Relaxed structures: I4mm Pb2ZrTiO6(110) [perovskite (100)] on P63/mmc InGaO3(11-20)

2 cells of Pb2ZrTiO6(110) on 1 of InGaO3(11-20), with [1-11] along [1-100]; the film is strained by +4.7% and −0.8% in the plane and −1.0% along its normal. The learned potential PET-MAD placed the film on the substrate, for up to three pairs of terminations. DFT then relaxed up to 6 Å on each side of the interface, with the rest of the substrate held and the rest of the film rigid, and the same atoms of each slab alone.

The interface (22 Ga, 22 In, 126 O, 20 Pb, 10 Ti and 10 Zr atoms), relaxed in r2SCAN+rVV10:
210
Lattice="5.753 0 0 0 12.0271 0 0 0 50.4" pbc="T T F"
O 3.847 4.84 7.034
O 1.907 10.853 7.038
O 4.141 1.071 7.082
O 0.245 3.335 7.141
O 1.613 7.084 7.082
O 5.511 9.346 7.139
In 0.028 5.654 7.239
In 5.726 11.667 7.239
Ga 4.187 2.96 7.315
Ga 1.568 8.974 7.314
In 2.872 0.064 8.658
O 0.965 1.006 8.678
In 2.881 6.08 8.657
O 4.788 7.021 8.678
O 2.98 2.9 8.783
Ga 1.085 2.981 8.77
O 2.774 8.911 8.783
Ga 4.669 8.995 8.768
O 1.109 4.961 8.943
O 4.646 10.973 8.943
In 5.741 0.053 10.449
O 0.05 2.939 10.404
O 3.876 4.973 10.399
In 0.012 6.068 10.449
O 5.703 8.95 10.403
O 1.877 10.986 10.399
O 3.823 1.057 10.453
Ga 3.882 3.018 10.464
O 1.93 7.071 10.453
Ga 1.872 9.032 10.464
In 2.877 0 12.086
O 0.959 1.052 12.086
Ga 0.959 3.007 12.086
O 2.877 3.007 12.086
O 0.959 4.962 12.086
In 2.877 6.014 12.086
O 4.794 7.065 12.086
O 2.877 9.02 12.086
Ga 4.794 9.02 12.086
O 4.794 10.976 12.086
In 0 0 13.747
O 3.835 1.052 13.747
O 0 3.007 13.747
Ga 3.835 3.007 13.747
O 3.835 4.962 13.747
In 0 6.014 13.747
O 1.918 7.065 13.747
O 0 9.02 13.747
Ga 1.918 9.02 13.747
O 1.918 10.976 13.747
In 2.877 0 15.408
O 0.959 1.052 15.408
Ga 0.959 3.007 15.408
O 2.877 3.007 15.408
O 0.959 4.962 15.408
In 2.877 6.014 15.408
O 4.794 7.065 15.408
O 2.877 9.02 15.408
Ga 4.794 9.02 15.408
O 4.794 10.976 15.408
In 0 0 17.068
O 3.835 1.052 17.068
O 0 3.007 17.068
Ga 3.835 3.007 17.068
O 3.835 4.962 17.068
In 0 6.014 17.068
O 1.918 7.065 17.068
O 0 9.02 17.068
Ga 1.918 9.02 17.068
O 1.918 10.976 17.068
In 2.877 0 18.729
O 0.959 1.052 18.729
Ga 0.959 3.007 18.729
O 2.877 3.007 18.729
O 0.959 4.962 18.729
In 2.877 6.014 18.729
O 4.794 7.065 18.729
O 2.877 9.02 18.729
Ga 4.794 9.02 18.729
O 4.794 10.976 18.729
In 5.752 0.058 20.382
O 3.822 1.064 20.364
O 0.007 2.966 20.413
Ga 3.832 3.009 20.388
O 3.854 4.962 20.386
In 0.009 6.018 20.398
O 1.927 7.059 20.385
O 0.017 8.975 20.352
Ga 1.916 9.026 20.37
O 1.895 10.982 20.389
O 4.78 10.972 21.935
O 2.847 2.995 22.027
In 2.885 6.027 22.024
O 2.902 9.026 22.008
Ga 4.806 9.01 21.986
In 2.892 12.016 22.019
O 0.958 1.012 22.139
Ga 0.935 2.978 22.1
O 0.951 4.942 22.068
O 4.845 7.06 22.097
O 0.098 9.245 23.517
O 3.961 1.006 23.585
Ga 3.726 3.026 23.713
O 3.784 4.995 23.672
In 0.034 5.955 23.743
O 2.009 7.079 23.69
Ga 1.967 9.022 23.668
In 0.042 11.748 23.684
O 5.65 3.065 23.752
O 2.154 10.988 23.833
O 2.403 2.615 25.029
O 4.63 7.438 25.251
O 4.636 10.8 25.346
Zr 3.018 0.391 25.357
O 0.984 0.734 25.395
O 1.134 5.113 25.358
Zr 2.97 6.014 25.444
Ti 0.499 2.654 25.53
Ti 5.504 9.065 25.539
O 1.598 8.866 25.553
O 4.612 1.734 26.016
O 4.23 4.638 26.127
O 0.549 3.228 27.346
O 2.983 0.069 27.432
Pb 0.041 5.771 27.411
O 5.53 9.209 27.39
Pb 3.238 3.042 27.47
O 2.789 6.482 27.477
Pb 5.544 11.982 27.523
Pb 2.797 8.875 27.689
O 4.47 1.655 29.325
O 4.359 4.756 29.32
Zr 0.211 2.964 29.427
Ti 2.949 5.999 29.419
O 1.51 10.733 29.449
Ti 2.866 11.962 29.403
O 1.658 1.611 29.521
O 1.54 4.795 29.495
O 4.262 7.681 29.491
O 1.562 7.765 29.489
Zr 5.737 9.017 29.466
O 4.331 10.751 29.524
O 2.979 0.288 31.354
Pb 2.928 2.68 31.36
O 2.979 6.302 31.354
Pb 2.928 8.694 31.36
O 0.104 3.293 31.495
Pb 0.051 5.686 31.477
O 0.104 9.306 31.495
Pb 0.051 11.699 31.477
O 1.518 1.746 33.416
O 4.403 1.769 33.414
Ti 0.086 2.928 33.414
O 1.429 4.712 33.414
O 4.493 4.719 33.414
Zr 2.947 5.989 33.413
O 1.518 7.76 33.416
O 4.403 7.783 33.414
Ti 0.086 8.941 33.414
O 1.429 10.725 33.414
O 4.493 10.732 33.414
Zr 2.947 12.002 33.413
O 0.103 3.295 35.331
Pb 0.052 5.687 35.337
O 0.103 9.309 35.331
Pb 0.052 11.701 35.337
O 2.98 0.286 35.472
Pb 2.928 2.679 35.454
O 2.98 6.299 35.472
Pb 2.928 8.692 35.454
O 1.617 1.712 37.391
O 4.306 1.705 37.391
Zr 0.07 2.982 37.39
O 1.527 4.776 37.391
O 4.395 4.753 37.393
Ti 2.962 5.935 37.391
O 1.617 7.726 37.391
O 4.306 7.719 37.391
Zr 0.07 8.996 37.39
O 1.527 10.79 37.391
O 4.395 10.766 37.393
Ti 2.962 11.948 37.391
O 2.962 0.283 39.296
Pb 2.946 2.665 39.289
O 2.962 6.297 39.296
Pb 2.946 8.679 39.289
O 0.096 3.334 39.431
Pb 0.087 5.67 39.384
O 0.096 9.348 39.431
Pb 0.087 11.683 39.384
O 1.567 1.788 41.347
O 4.366 1.789 41.334
O 1.567 7.802 41.347
O 4.366 7.802 41.334
Ti 0.084 2.925 41.415
O 1.411 4.727 41.425
O 4.516 4.724 41.416
Zr 2.961 5.995 41.401
Ti 0.084 8.938 41.415
O 1.411 10.741 41.425
O 4.516 10.738 41.416
Zr 2.961 12.008 41.401
Pb 2.972 2.591 43.208
O 0.07 3.208 43.243
Pb 0.075 5.446 43.244
Pb 2.972 8.604 43.208
O 0.07 9.221 43.243
Pb 0.075 11.459 43.244
O 2.991 0.402 43.367
O 2.991 6.416 43.367

The strained slab of I4mm Pb2ZrTiO6(110) [perovskite (100)] alone (60 O, 20 Pb, 10 Ti and 10 Zr atoms), relaxed in r2SCAN+rVV10:
100
Lattice="5.753 0 0 0 12.0271 0 0 0 32" pbc="T T F"
O 1.418 10.57 6.955
O 1.516 1.735 7.053
O 4.377 1.687 7.141
O 4.699 4.558 7.062
O 4.7 7.726 7.072
O 4.366 10.624 7.083
Zr 3.236 6.168 7.226
Zr 2.773 12.018 7.226
Ti 5.706 2.894 7.258
O 1.794 4.685 7.255
Ti 5.675 9.376 7.292
O 1.752 7.586 7.383
Pb 2.802 3.073 8.649
Pb 0.379 6.011 8.615
O 0.172 3.092 9.035
O 2.915 0.103 9.142
Pb 2.779 8.804 9.126
O 0.098 9.376 9.085
O 3.246 6.191 9.194
Pb 5.579 0.03 9.479
O 1.605 7.756 11.003
O 4.439 1.595 11.07
Zr 0.087 3.036 11.12
O 1.614 4.733 11.102
Ti 3.044 5.896 11.127
Zr 0.018 8.982 11.147
O 4.379 10.815 11.124
Ti 2.845 0.022 11.151
O 1.618 1.639 11.154
O 4.308 7.689 11.197
O 1.48 10.828 11.162
O 4.418 4.683 11.257
O 2.983 0.287 13.04
Pb 2.931 2.679 13.046
O 2.983 6.301 13.04
Pb 2.931 8.693 13.046
O 0.107 3.292 13.181
Pb 0.055 5.684 13.164
O 0.107 9.305 13.181
Pb 0.055 11.698 13.164
O 1.521 1.745 15.103
O 4.406 1.768 15.1
Ti 0.089 2.927 15.1
O 1.433 4.711 15.1
O 4.497 4.718 15.1
Zr 2.95 5.988 15.099
O 1.521 7.759 15.103
O 4.406 7.782 15.1
Ti 0.089 8.941 15.1
O 1.433 10.724 15.1
O 4.497 10.732 15.1
Zr 2.95 12.002 15.099
O 0.106 3.294 17.017
Pb 0.055 5.686 17.023
O 0.106 9.308 17.017
Pb 0.055 11.7 17.023
Pb 2.931 2.678 17.141
Pb 2.931 8.691 17.141
O 2.983 0.285 17.158
O 2.983 6.298 17.158
O 1.62 1.711 19.077
O 4.309 1.704 19.077
Zr 0.074 2.981 19.076
O 1.53 4.775 19.077
O 4.398 4.752 19.079
Ti 2.965 5.934 19.077
O 1.62 7.725 19.077
O 4.309 7.718 19.077
Zr 0.074 8.995 19.076
O 1.53 10.789 19.077
O 4.398 10.765 19.079
Ti 2.965 11.947 19.077
O 2.966 0.282 20.982
Pb 2.949 2.664 20.975
O 2.966 6.296 20.982
Pb 2.949 8.678 20.975
O 0.099 3.333 21.117
Pb 0.09 5.669 21.07
O 0.099 9.347 21.117
Pb 0.09 11.682 21.07
O 1.57 1.787 23.033
O 4.369 1.788 23.02
O 1.57 7.801 23.033
O 4.369 7.801 23.02
Ti 0.087 2.924 23.101
O 1.414 4.726 23.111
O 4.519 4.723 23.102
Zr 2.964 5.994 23.088
Ti 0.087 8.937 23.101
O 1.414 10.74 23.111
O 4.519 10.736 23.102
Zr 2.964 12.007 23.088
Pb 2.975 2.59 24.894
O 0.074 3.207 24.929
Pb 0.078 5.445 24.93
Pb 2.975 8.604 24.894
O 0.074 9.22 24.929
Pb 0.078 11.458 24.93
O 2.994 0.401 25.053
O 2.994 6.415 25.053

The interface (22 Ga, 22 In, 126 O, 20 Pb, 10 Ti and 10 Zr atoms), relaxed in r2SCAN+rVV10:
210
Lattice="5.753 0 0 0 12.0271 0 0 0 50.4" pbc="T T F"
O 4.141 1.071 7.02
O 3.847 4.84 6.971
O 1.613 7.084 7.02
O 1.907 10.853 6.975
O 0.245 3.335 7.078
O 5.511 9.346 7.077
In 0.028 5.654 7.176
In 5.726 11.667 7.176
Ga 4.187 2.96 7.252
Ga 1.568 8.974 7.252
In 2.872 0.064 8.596
O 0.965 1.006 8.616
In 2.881 6.08 8.594
O 4.788 7.021 8.615
O 2.98 2.9 8.721
Ga 1.085 2.981 8.707
O 2.774 8.911 8.72
Ga 4.669 8.995 8.706
O 1.109 4.961 8.881
O 4.646 10.973 8.88
O 0.05 2.939 10.341
O 3.876 4.973 10.336
O 5.703 8.95 10.341
O 1.877 10.986 10.336
In 5.741 0.053 10.387
O 3.823 1.057 10.391
Ga 3.882 3.018 10.402
In 0.012 6.068 10.386
O 1.93 7.071 10.39
Ga 1.872 9.032 10.402
In 2.877 0 12.024
O 0.959 1.052 12.024
Ga 0.959 3.007 12.024
O 2.877 3.007 12.024
O 0.959 4.962 12.024
In 2.877 6.014 12.024
O 4.794 7.065 12.024
O 2.877 9.02 12.024
Ga 4.794 9.02 12.024
O 4.794 10.976 12.024
In 0 0 13.684
O 3.835 1.052 13.684
O 0 3.007 13.684
Ga 3.835 3.007 13.684
O 3.835 4.962 13.684
In 0 6.014 13.684
O 1.918 7.065 13.684
O 0 9.02 13.684
Ga 1.918 9.02 13.684
O 1.918 10.976 13.684
In 2.877 0 15.345
O 0.959 1.052 15.345
Ga 0.959 3.007 15.345
O 2.877 3.007 15.345
O 0.959 4.962 15.345
In 2.877 6.014 15.345
O 4.794 7.065 15.345
O 2.877 9.02 15.345
Ga 4.794 9.02 15.345
O 4.794 10.976 15.345
In 0 0 17.006
O 3.835 1.052 17.006
O 0 3.007 17.006
Ga 3.835 3.007 17.006
O 3.835 4.962 17.006
In 0 6.014 17.006
O 1.918 7.065 17.006
O 0 9.02 17.006
Ga 1.918 9.02 17.006
O 1.918 10.976 17.006
In 2.877 0 18.667
O 0.959 1.052 18.667
Ga 0.959 3.007 18.667
O 2.877 3.007 18.667
O 0.959 4.962 18.667
In 2.877 6.014 18.667
O 4.794 7.065 18.667
O 2.877 9.02 18.667
Ga 4.794 9.02 18.667
O 4.794 10.976 18.667
Ga 3.828 2.985 20.331
O 5.747 3.056 20.311
O 3.831 4.941 20.293
In 5.751 5.981 20.307
Ga 1.925 8.999 20.331
O 0.006 9.07 20.311
O 1.922 10.955 20.293
In 0.002 11.995 20.307
O 3.84 1.041 20.363
O 1.912 7.054 20.362
O 1.038 1.06 21.852
O 4.714 7.073 21.851
Ga 0.938 3.028 21.962
O 2.847 3.13 21.991
In 2.904 5.9 21.998
Ga 4.815 9.041 21.961
O 2.906 9.144 21.99
In 2.849 11.914 21.998
O 0.921 4.993 22.075
O 4.832 11.007 22.075
In 5.7 0.334 23.536
O 5.663 2.695 23.499
In 0.052 6.348 23.536
O 0.09 8.709 23.499
O 3.658 1.049 23.646
O 2.095 7.062 23.645
Ga 3.767 3.026 23.661
O 4.043 4.986 23.653
Ga 1.986 9.04 23.66
O 1.71 11 23.652
O 2.894 3.186 25.401
O 2.857 9.2 25.401
Pb 3.071 5.97 25.547
Pb 2.681 11.981 25.547
O 0.274 0.529 25.638
O 5.479 6.543 25.638
Pb 0.331 2.964 25.855
Pb 5.427 8.976 25.856
Zr 3.071 3.1 27.522
O 1.396 4.871 27.541
Zr 2.687 9.114 27.522
O 4.357 10.88 27.537
Ti 5.704 0.074 27.567
O 4.503 1.757 27.578
O 4.351 4.84 27.608
Ti 0.043 6.089 27.567
O 1.249 7.775 27.579
O 1.402 10.854 27.61
O 1.482 1.856 27.66
O 4.271 7.865 27.66
O 0.068 0.394 29.472
Pb 0.197 2.829 29.523
O 5.694 6.409 29.472
Pb 5.566 8.841 29.525
O 2.852 3.406 29.604
Pb 2.912 5.793 29.586
O 2.896 9.418 29.604
Pb 2.807 11.806 29.586
Zr 5.735 0.088 31.52
O 1.438 1.881 31.521
O 4.306 1.858 31.523
Ti 2.874 3.04 31.521
O 1.528 4.831 31.521
O 4.217 4.824 31.521
Zr 5.735 6.101 31.52
O 1.438 7.895 31.521
O 4.306 7.872 31.523
Ti 2.874 9.054 31.521
O 1.528 10.845 31.521
O 4.217 10.838 31.521
O 2.891 3.407 33.438
Pb 2.84 5.8 33.444
O 2.891 9.421 33.438
Pb 2.84 11.813 33.444
O 0.015 0.398 33.579
Pb 5.716 2.791 33.562
O 0.015 6.412 33.579
Pb 5.716 8.805 33.562
Ti 5.75 0.033 35.498
O 1.341 1.817 35.498
O 4.405 1.825 35.498
Zr 2.858 3.094 35.497
O 1.429 4.865 35.5
O 4.314 4.888 35.498
Ti 5.75 6.047 35.498
O 1.341 7.831 35.498
O 4.405 7.838 35.498
Zr 2.858 9.108 35.497
O 1.429 10.879 35.5
O 4.314 10.902 35.498
O 0.014 0.401 37.415
Pb 5.716 2.793 37.421
O 0.014 6.414 37.415
Pb 5.716 8.806 37.421
Pb 2.839 5.798 37.539
Pb 2.839 11.811 37.539
O 2.892 3.405 37.556
O 2.892 9.418 37.556
Zr 5.739 0.085 39.441
O 4.291 1.854 39.441
Ti 2.869 3.03 39.45
Zr 5.739 6.099 39.441
O 4.291 7.867 39.441
Ti 2.869 9.043 39.45
O 1.466 1.853 39.453
O 1.523 4.82 39.471
O 4.218 4.823 39.483
O 1.466 7.866 39.453
O 1.523 10.833 39.471
O 4.218 10.836 39.483
O 2.874 3.356 41.432
O 2.874 9.369 41.432
O 5.752 0.358 41.506
Pb 2.866 5.838 41.479
O 5.752 6.371 41.506
Pb 2.866 11.852 41.479
Pb 5.752 2.885 41.741
Pb 5.752 8.899 41.741
Ti 5.748 0.046 43.28
Ti 5.748 6.059 43.28
O 1.378 1.765 43.428
O 4.376 1.765 43.427
Zr 2.875 3.078 43.372
O 1.39 4.843 43.403
O 4.359 4.844 43.406
O 1.378 7.778 43.428
O 4.376 7.778 43.427
Zr 2.875 9.091 43.372
O 1.39 10.856 43.403
O 4.359 10.857 43.406

The strained slab of I4mm Pb2ZrTiO6(110) [perovskite (100)] alone (60 O, 20 Pb, 10 Ti and 10 Zr atoms), relaxed in r2SCAN+rVV10:
100
Lattice="5.753 0 0 0 12.0271 0 0 0 32" pbc="T T F"
O 2.495 3.475 7.077
O 2.495 9.489 7.077
O 0.333 0.346 7.187
Pb 0.2 2.636 7.16
Pb 2.618 5.728 7.159
O 0.333 6.359 7.187
Pb 0.2 8.65 7.16
Pb 2.618 11.742 7.158
O 4.334 1.636 8.919
O 4.334 7.649 8.919
Ti 5.724 0.053 9.015
Zr 2.966 3.089 9.019
O 4.446 4.733 8.981
Ti 5.724 6.066 9.015
Zr 2.966 9.102 9.019
O 4.446 10.746 8.981
O 1.257 1.982 9.102
O 1.257 7.996 9.102
O 1.596 5.044 9.154
O 1.596 11.057 9.153
O 0.029 0.429 10.975
Pb 0.101 2.812 11.049
O 0.029 6.442 10.975
Pb 0.101 8.825 11.049
O 2.841 3.394 11.106
Pb 2.821 5.806 11.123
O 2.841 9.408 11.106
Pb 2.82 11.82 11.123
Zr 5.733 0.086 13.024
O 1.436 1.88 13.025
O 4.304 1.857 13.027
Ti 2.872 3.039 13.025
O 1.526 4.83 13.025
O 4.215 4.823 13.025
Zr 5.733 6.1 13.024
O 1.436 7.894 13.025
O 4.304 7.871 13.027
Ti 2.872 9.053 13.025
O 1.526 10.844 13.025
O 4.215 10.836 13.025
O 2.889 3.406 14.941
Pb 2.838 5.798 14.948
O 2.889 9.42 14.941
Pb 2.838 11.812 14.948
O 0.013 0.397 15.083
Pb 5.714 2.79 15.065
O 0.013 6.41 15.083
Pb 5.714 8.803 15.065
Ti 5.748 0.032 17.002
O 1.339 1.816 17.002
O 4.403 1.823 17.002
Zr 2.856 3.093 17.001
O 1.427 4.864 17.004
O 4.312 4.887 17.002
Ti 5.748 6.046 17.002
O 1.339 7.83 17.002
O 4.403 7.837 17.002
Zr 2.856 9.107 17.001
O 1.427 10.877 17.004
O 4.312 10.9 17.002
O 0.012 0.399 18.918
Pb 5.714 2.792 18.925
O 0.012 6.413 18.918
Pb 5.714 8.805 18.925
Pb 2.837 5.796 19.042
Pb 2.837 11.81 19.042
O 2.89 3.404 19.06
O 2.89 9.417 19.06
Zr 5.737 0.084 20.945
O 4.289 1.852 20.945
Zr 5.737 6.098 20.945
O 4.289 7.866 20.945
O 1.464 1.852 20.957
Ti 2.867 3.029 20.953
O 1.521 4.819 20.975
O 4.216 4.822 20.987
O 1.464 7.865 20.957
Ti 2.867 9.042 20.953
O 1.521 10.832 20.975
O 4.216 10.835 20.987
O 2.872 3.354 22.936
O 2.872 9.368 22.936
O 5.749 0.356 23.01
Pb 2.864 5.837 22.983
O 5.749 6.37 23.01
Pb 2.864 11.851 22.983
Pb 5.75 2.884 23.245
Pb 5.75 8.898 23.245
Ti 5.747 0.045 24.783
Ti 5.747 6.058 24.783
O 1.376 1.763 24.932
O 4.374 1.763 24.93
Zr 2.873 3.076 24.875
O 1.388 4.841 24.906
O 4.357 4.843 24.909
O 1.376 7.777 24.932
O 4.374 7.777 24.93
Zr 2.873 9.09 24.875
O 1.388 10.855 24.906
O 4.357 10.856 24.909
